Relaxed structures: Fd-3m ZrW2(110) on Pm-3m ThTe(110)

1 cell of ZrW2(110) on 2 of ThTe(110), with [1-10] along [1-10]; the film is strained by +1.3% and +1.3% in the plane and −0.9% along its normal. The learned potential PET-MAD placed the film on the substrate, for up to three pairs of terminations. DFT then relaxed up to 6 Å on each side of the interface, with the rest of the substrate held and the rest of the film rigid, and the same atoms of each slab alone.

The interface (10 Te, 10 Th, 20 W and 10 Zr atoms), relaxed in r2SCAN+rVV10:
50
Lattice="0 5.4475 0 -7.704 0 0 0 0 40.32" pbc="T T F"
Te -5.788 2.73 7.459
Te -1.936 2.73 7.459
Th -3.866 0.008 7.797
Th -0.014 0.008 7.797
Te -5.784 0.001 10.333
Te -1.932 0.001 10.333
Th -3.857 2.727 10.276
Th -0.005 2.727 10.276
Th -3.852 0 13.012
Th 0 0 13.012
Te -5.778 2.724 13.012
Te -1.926 2.724 13.012
Te -5.796 5.446 15.632
Te -1.949 0 15.676
Th -7.69 2.721 15.718
Th -3.857 2.722 15.738
Te -1.752 2.732 18.256
Te -5.953 2.718 18.549
Th -4.143 5.433 18.484
Th -0.236 0.003 19.205
W -3.645 2.686 20.157
W -5.799 1.311 21.194
W -5.798 4.113 21.197
Zr -1.001 2.719 21.396
Zr -2.946 5.442 21.486
W -0.021 5.441 22.491
W -3.887 2.717 22.652
Zr -6.773 2.717 23.904
Zr -4.88 5.443 23.93
W -1.927 1.352 23.96
W -1.928 4.083 23.959
W -3.886 2.718 25.279
W -0.014 5.442 25.267
W -5.806 1.356 26.603
Zr -0.992 2.719 26.603
W -5.806 4.079 26.602
Zr -2.915 5.442 26.604
W -3.869 2.718 27.904
W -0.018 5.442 27.929
W -1.926 1.342 29.268
Zr -6.769 2.714 29.308
W -1.929 4.09 29.27
Zr -4.873 5.439 29.274
W -3.87 2.718 30.528
W -0.036 5.441 30.714
Zr -1.088 2.719 31.803
Zr -3.013 5.439 31.798
W -5.83 1.331 31.881
W -5.826 4.102 31.89
W -3.941 2.72 32.965

The strained slab of Fd-3m ZrW2(110) alone (20 W and 10 Zr atoms), relaxed in r2SCAN+rVV10:
30
Lattice="0 5.4475 0 -7.704 0 0 0 0 25.92" pbc="T T F"
W -3.932 2.72 6.545
W -5.827 1.343 7.663
Zr -1.053 2.72 7.71
W -5.827 4.096 7.664
Zr -3.024 5.443 7.737
W -7.677 5.444 8.917
W -3.9 2.719 9.016
W -1.943 1.353 10.298
Zr -6.765 2.72 10.28
W -1.943 4.086 10.298
Zr -4.857 5.443 10.307
W -3.875 2.72 11.649
W -0.017 5.444 11.625
W -5.798 1.357 12.962
Zr -0.984 2.72 12.962
W -5.798 4.081 12.961
Zr -2.907 5.443 12.963
W -3.861 2.72 14.263
W -0.01 5.443 14.288
W -1.918 1.344 15.627
W -1.921 4.092 15.629
Zr -4.865 5.441 15.633
Zr -6.761 2.716 15.667
W -3.862 2.72 16.887
W -0.028 5.442 17.073
W -5.822 1.333 18.24
Zr -1.08 2.72 18.162
W -5.817 4.104 18.249
Zr -3.005 5.441 18.157
W -3.933 2.721 19.324

The interface (10 Te, 10 Th, 20 W and 10 Zr atoms), relaxed in r2SCAN+rVV10:
50
Lattice="0 5.4475 0 -7.704 0 0 0 0 38.4" pbc="T T F"
Te -5.788 2.73 6.758
Te -1.936 2.73 6.758
Th -3.866 0.008 7.097
Th -0.014 0.008 7.097
Te -5.784 0.001 9.632
Te -1.932 0.001 9.632
Th -3.857 2.727 9.575
Th -0.005 2.727 9.575
Th -3.852 0 12.311
Th 0 0 12.311
Te -5.778 2.724 12.311
Te -1.926 2.724 12.311
Th -3.852 2.72 15.031
Th -0.001 2.723 15.033
Te -5.776 5.447 14.993
Te -1.928 5.446 14.996
Te -5.781 2.612 17.608
Te -1.926 2.837 17.616
Th 0 0 17.975
Th -3.858 0.003 18.149
W -1.883 1.394 19.979
W -5.852 4.024 19.987
Zr -6.757 1.287 21.234
W -3.876 2.689 21.169
Zr -1.003 4.098 21.227
W -3.882 5.415 21.26
W -1.955 1.332 22.564
W -5.809 4.044 22.571
Zr -4.847 1.321 23.882
W -0.03 2.687 23.885
Zr -2.915 4.053 23.881
W -0.03 5.412 23.887
W -1.955 1.325 25.215
W -5.808 4.05 25.216
Zr -6.771 1.326 26.548
W -3.881 2.687 26.547
Zr -0.99 4.049 26.55
W -3.882 5.411 26.548
W -1.949 1.326 27.867
W -5.808 4.05 27.868
Zr -4.816 1.323 29.219
W -0.027 2.687 29.245
Zr -2.942 4.047 29.218
W -0.025 5.411 29.245
W -1.945 1.327 30.605
W -5.805 4.05 30.612
Zr -6.713 1.327 31.684
W -3.874 2.686 31.714
Zr -1.041 4.051 31.684
W -3.876 5.414 31.714

The strained slab of Fd-3m ZrW2(110) alone (20 W and 10 Zr atoms), relaxed in r2SCAN+rVV10:
30
Lattice="0 5.4475 0 -7.704 0 0 0 0 25.6" pbc="T T F"
W -1.924 1.323 6.988
W -5.854 4.049 6.988
W -3.889 2.687 8.069
W -3.889 5.41 8.068
Zr -6.784 1.325 8.173
Zr -0.994 4.049 8.173
W -1.957 1.325 9.438
W -5.821 4.049 9.438
Zr -4.848 1.325 10.765
W -0.037 2.687 10.806
Zr -2.931 4.049 10.765
W -0.037 5.411 10.806
W -1.963 1.324 12.111
W -5.816 4.05 12.112
Zr -6.779 1.325 13.444
W -3.889 2.686 13.443
Zr -0.998 4.048 13.445
W -3.89 5.41 13.444
W -1.958 1.325 14.762
W -5.816 4.049 14.764
Zr -4.824 1.322 16.114
W -0.035 2.686 16.141
Zr -2.95 4.046 16.113
W -0.033 5.41 16.141
W -1.954 1.327 17.5
W -5.813 4.049 17.508
Zr -6.721 1.326 18.58
W -3.883 2.685 18.61
Zr -1.049 4.05 18.579
W -3.884 5.413 18.609

The interface (10 Te, 10 Th, 20 W and 10 Zr atoms), relaxed in r2SCAN+rVV10:
50
Lattice="0 5.4475 0 -7.704 0 0 0 0 38.4" pbc="T T F"
Te -5.788 2.73 6.638
Te -1.936 2.73 6.638
Th -3.866 0.008 6.976
Th -0.014 0.008 6.976
Te -5.784 0.001 9.512
Te -1.932 0.001 9.512
Th -3.857 2.727 9.455
Th -0.005 2.727 9.455
Th -3.852 0 12.191
Th 0 0 12.191
Te -5.778 2.724 12.191
Te -1.926 2.724 12.191
Te -1.947 0.004 14.836
Te -5.755 0.009 14.878
Th -0.007 2.729 14.919
Th -3.843 2.728 14.95
Te -1.928 2.713 17.541
Te -5.789 2.753 17.593
Th -7.648 5.444 17.578
Th -3.848 0.045 17.949
W -5.948 1.484 20.1
W -5.921 4.238 20.071
Zr -3.045 2.896 20.242
Zr -1.092 0.198 20.297
W -3.986 0.173 21.314
W -0.088 2.906 21.363
Zr -6.833 0.179 22.731
W -2.044 1.544 22.721
Zr -4.944 2.9 22.718
W -2.04 4.266 22.72
W -3.967 0.179 24.048
W -0.098 2.903 24.05
Zr -1.072 0.181 25.375
W -5.886 1.542 25.374
Zr -2.995 2.905 25.377
W -5.887 4.266 25.375
W -3.961 0.182 26.71
W -0.108 2.904 26.709
W -2.033 1.541 28.038
W -2.032 4.264 28.036
Zr -6.845 0.178 28.08
Zr -4.926 2.902 28.08
W -3.944 0.179 29.387
W -0.12 2.903 29.386
Zr -1.067 0.179 30.652
Zr -2.997 2.902 30.654
W -5.883 1.533 30.776
W -5.889 4.258 30.778
W -3.895 0.173 31.83
W -0.17 2.899 31.83

The strained slab of Fd-3m ZrW2(110) alone (20 W and 10 Zr atoms), relaxed in r2SCAN+rVV10:
30
Lattice="0 5.4475 0 -7.704 0 0 0 0 25.6" pbc="T T F"
Zr -1.046 0.191 6.988
W -5.912 1.552 6.982
Zr -3.076 2.914 6.988
W -5.913 4.276 6.982
W -4.016 0.191 8.155
W -0.106 2.915 8.154
Zr -6.854 0.191 9.493
W -2.061 1.553 9.483
Zr -4.971 2.915 9.493
W -2.061 4.277 9.483
W -3.983 0.191 10.841
W -0.139 2.915 10.84
Zr -1.099 0.191 12.155
W -5.913 1.552 12.154
Zr -3.022 2.915 12.156
W -5.913 4.276 12.155
W -3.988 0.192 13.489
W -0.135 2.914 13.488
W -2.06 1.551 14.817
W -2.058 4.274 14.816
Zr -6.871 0.189 14.86
Zr -4.953 2.912 14.86
W -3.971 0.189 16.167
W -0.147 2.913 16.166
Zr -1.094 0.189 17.432
Zr -3.024 2.912 17.433
W -5.909 1.543 17.555
W -5.916 4.268 17.558
W -3.922 0.183 18.609
W -0.197 2.909 18.61
